Relaxed structures: Ru3PtAl4

Films of Ru3PtAl4 with (11-20) faces were cut to different thicknesses. Each has the bulk's composition, and bare surfaces. Indices refer to the conventional cell of the ordered crystal (R-3m). On the cubic axes of the simpler crystal in which Ru and Pt aren't told apart, (11-20) is of the type {110}. The in-plane lattice was held at the bulk's, and all atoms relaxed.

The (11-20) surface of Ru3PtAl4 (R-3m), 4.2 Å film, relaxed in r2SCAN:
16
Lattice="7.3318 0.0007 0 -2.4382 6.9044 0 0 0 15.1098" pbc="T T F"
Pt 3.666 0 6.524
Al 6.145 0.865 6.549
Ru 1.24 1.712 6.534
Al 3.682 2.595 6.494
Ru -1.219 3.452 6.486
Al 1.212 4.31 6.494
Ru 3.654 5.193 6.534
Al -1.251 6.04 6.549
Ru 0 0 8.624
Al 2.431 0.858 8.616
Ru 4.873 1.741 8.576
Al -0.032 2.588 8.561
Pt 2.447 3.453 8.586
Al 4.925 4.317 8.561
Ru 0.021 5.164 8.576
Al 2.463 6.047 8.616

The (11-20) surface of Ru3PtAl4 (R-3m), 4.2 Å film, relaxed in PBEsol:
16
Lattice="7.3159 0 0 -2.4336 6.8912 0 0 0 15.1098" pbc="T T F"
Pt 3.658 0 6.53
Al 6.102 0.864 6.464
Al 3.649 2.586 6.468
Al 1.234 4.305 6.468
Al -1.22 6.027 6.464
Ru 1.197 1.711 6.551
Ru -1.217 3.446 6.552
Ru 3.685 5.18 6.551
Ru 0 0 8.558
Al 2.45 0.859 8.642
Ru 4.902 1.734 8.559
Al -0.003 2.582 8.646
Pt 2.441 3.446 8.58
Al 4.885 4.31 8.646
Ru -0.02 5.157 8.559
Al 2.432 6.032 8.642

The (11-20) surface of Ru3PtAl4 (R-3m), 6.3 Å film, relaxed in r2SCAN:
24
Lattice="7.3318 0.0007 0 -2.4382 6.9044 0 0 0 17.2196" pbc="T T F"
Al 6.155 0.868 6.53
Ru 1.267 1.755 6.539
Al 3.712 2.591 6.461
Ru -1.219 3.452 6.523
Al 1.181 4.314 6.461
Ru 3.627 5.15 6.539
Al -1.261 6.037 6.53
Pt 3.666 0 6.581
Ru 0 0 8.61
Al 2.377 0.86 8.61
Ru 4.86 1.738 8.61
Al -0.039 2.57 8.61
Pt 2.447 3.453 8.61
Al 4.932 4.335 8.61
Ru 0.034 5.167 8.61
Al 2.517 6.045 8.61
Pt 3.666 0 10.639
Al 6.155 0.868 10.69
Ru 1.267 1.755 10.681
Ru -1.219 3.452 10.697
Ru 3.627 5.15 10.681
Al -1.261 6.037 10.69
Al 3.712 2.591 10.759
Al 1.181 4.314 10.759

The (11-20) surface of Ru3PtAl4 (R-3m), 6.3 Å film, relaxed in PBEsol:
24
Lattice="7.3159 0 0 -2.4336 6.8912 0 0 0 17.2196" pbc="T T F"
Al 3.699 2.584 6.448
Al 1.184 4.307 6.448
Al 6.137 0.862 6.516
Ru -1.217 3.446 6.537
Al -1.255 6.029 6.516
Pt 3.658 0 6.583
Ru 1.255 1.751 6.55
Ru 3.627 5.14 6.55
Ru 0 0 8.61
Al 2.38 0.855 8.61
Ru 4.849 1.734 8.61
Al -0.037 2.565 8.61
Pt 2.441 3.446 8.61
Al 4.919 4.326 8.61
Ru 0.033 5.157 8.61
Al 2.502 6.036 8.61
Pt 3.658 0 10.636
Al 6.137 0.862 10.704
Ru 1.255 1.751 10.669
Ru -1.217 3.446 10.683
Ru 3.627 5.14 10.669
Al -1.255 6.029 10.704
Al 3.699 2.584 10.772
Al 1.184 4.307 10.772

The (11-20) surface of Ru3PtAl4 (R-3m), 8.4 Å film, relaxed in r2SCAN:
32
Lattice="7.3318 0.0007 0 -2.4382 6.9044 0 0 0 19.3294" pbc="T T F"
Pt 3.666 0 6.544
Al 6.168 0.862 6.534
Ru 1.268 1.747 6.528
Al 3.701 2.604 6.471
Ru -1.219 3.452 6.525
Al 1.193 4.301 6.471
Ru 3.625 5.158 6.528
Al -1.274 6.043 6.534
Ru 0 0 8.649
Al 2.381 0.851 8.59
Ru 4.85 1.724 8.623
Al -0.041 2.563 8.587
Al 4.934 4.342 8.587
Ru 0.044 5.181 8.623
Al 2.512 6.054 8.59
Pt 2.447 3.453 8.653
Pt 3.666 0 10.676
Al 6.153 0.889 10.743
Ru 1.263 1.729 10.707
Al 3.731 2.602 10.739
Ru -1.219 3.452 10.68
Al 1.162 4.303 10.739
Ru 3.63 5.176 10.707
Al -1.26 6.016 10.743
Ru 0 0 12.804
Ru 4.844 1.706 12.801
Al -0.055 2.591 12.795
Pt 2.447 3.453 12.785
Al 4.949 4.314 12.795
Ru 0.049 5.199 12.801
Al 2.412 0.849 12.859
Al 2.482 6.057 12.859

The (11-20) surface of Ru3PtAl4 (R-3m), 8.4 Å film, relaxed in PBEsol:
32
Lattice="7.3159 0 0 -2.4336 6.8912 0 0 0 19.3294" pbc="T T F"
Al 6.15 0.857 6.518
Ru 1.258 1.747 6.542
Al 3.689 2.595 6.451
Al 1.193 4.297 6.451
Ru 3.625 5.144 6.542
Al -1.268 6.035 6.518
Pt 3.658 0 6.556
Ru -1.217 3.446 6.551
Ru 0 0 8.647
Al 2.381 0.848 8.599
Ru 4.839 1.723 8.62
Al -0.036 2.557 8.604
Al 4.918 4.335 8.604
Ru 0.044 5.168 8.62
Al 2.501 6.044 8.599
Pt 2.441 3.446 8.65
Pt 3.658 0 10.679
Al 6.135 0.889 10.725
Ru 1.26 1.722 10.709
Al 3.718 2.598 10.731
Ru -1.217 3.446 10.683
Al 1.165 4.293 10.731
Ru 3.622 5.169 10.709
Al -1.253 6.002 10.725
Ru 0 0 12.778
Ru 4.841 1.699 12.787
Al -0.051 2.589 12.811
Pt 2.441 3.446 12.773
Al 4.934 4.302 12.811
Ru 0.041 5.193 12.787
Al 2.41 0.851 12.879
Al 2.472 6.04 12.879

The (11-20) surface of Ru3PtAl4 (R-3m), 10.5 Å film, relaxed in r2SCAN:
40
Lattice="7.3318 0.0007 0 -2.4382 6.9044 0 0 0 21.4391" pbc="T T F"
Pt 3.666 0 6.548
Al 6.163 0.866 6.541
Ru 1.267 1.742 6.515
Al 3.703 2.603 6.472
Ru -1.219 3.452 6.517
Al 1.19 4.302 6.472
Ru 3.627 5.163 6.515
Al -1.269 6.039 6.541
Ru 0 0 8.642
Al 2.382 0.85 8.601
Ru 4.849 1.724 8.621
Al -0.044 2.566 8.59
Pt 2.447 3.453 8.626
Al 4.937 4.339 8.59
Ru 0.045 5.181 8.621
Al 2.511 6.055 8.601
Pt 3.666 0 10.72
Al 6.163 0.888 10.72
Ru 1.271 1.751 10.72
Al 3.731 2.605 10.72
Ru -1.219 3.452 10.72
Al 1.162 4.3 10.72
Ru 3.623 5.155 10.72
Al -1.269 6.017 10.72
Ru 0 0 12.797
Al 2.382 0.85 12.838
Ru 4.849 1.724 12.818
Al -0.044 2.566 12.849
Pt 2.447 3.453 12.813
Al 4.937 4.339 12.849
Ru 0.045 5.181 12.818
Al 2.511 6.055 12.838
Pt 3.666 0 14.891
Al 6.163 0.866 14.898
Ru 1.267 1.742 14.924
Ru -1.219 3.452 14.922
Ru 3.627 5.163 14.924
Al -1.269 6.039 14.898
Al 3.703 2.603 14.967
Al 1.19 4.302 14.967

The (11-20) surface of Ru3PtAl4 (R-3m), 10.5 Å film, relaxed in PBEsol:
40
Lattice="7.3159 0 0 -2.4336 6.8912 0 0 0 21.4391" pbc="T T F"
Al 6.147 0.86 6.528
Ru 1.258 1.742 6.535
Al 3.692 2.594 6.454
Ru -1.217 3.446 6.541
Al 1.191 4.297 6.454
Ru 3.624 5.149 6.535
Al -1.264 6.031 6.528
Pt 3.658 0 6.559
Ru 0 0 8.647
Al 2.383 0.846 8.608
Ru 4.838 1.722 8.622
Al -0.041 2.56 8.603
Pt 2.441 3.446 8.629
Al 4.924 4.332 8.603
Ru 0.044 5.17 8.622
Al 2.499 6.045 8.608
Pt 3.658 0 10.72
Al 6.145 0.885 10.72
Ru 1.268 1.746 10.72
Al 3.72 2.599 10.72
Ru -1.217 3.446 10.72
Al 1.163 4.293 10.72
Ru 3.615 5.146 10.72
Al -1.263 6.006 10.72
Ru 0 0 12.792
Al 2.383 0.846 12.831
Ru 4.838 1.722 12.818
Al -0.041 2.56 12.836
Pt 2.441 3.446 12.81
Al 4.924 4.332 12.836
Ru 0.044 5.17 12.818
Al 2.499 6.045 12.831
Pt 3.658 0 14.88
Al 6.147 0.86 14.911
Ru 1.258 1.742 14.905
Ru -1.217 3.446 14.898
Ru 3.624 5.149 14.905
Al -1.264 6.031 14.911
Al 3.692 2.594 14.985
Al 1.191 4.297 14.985
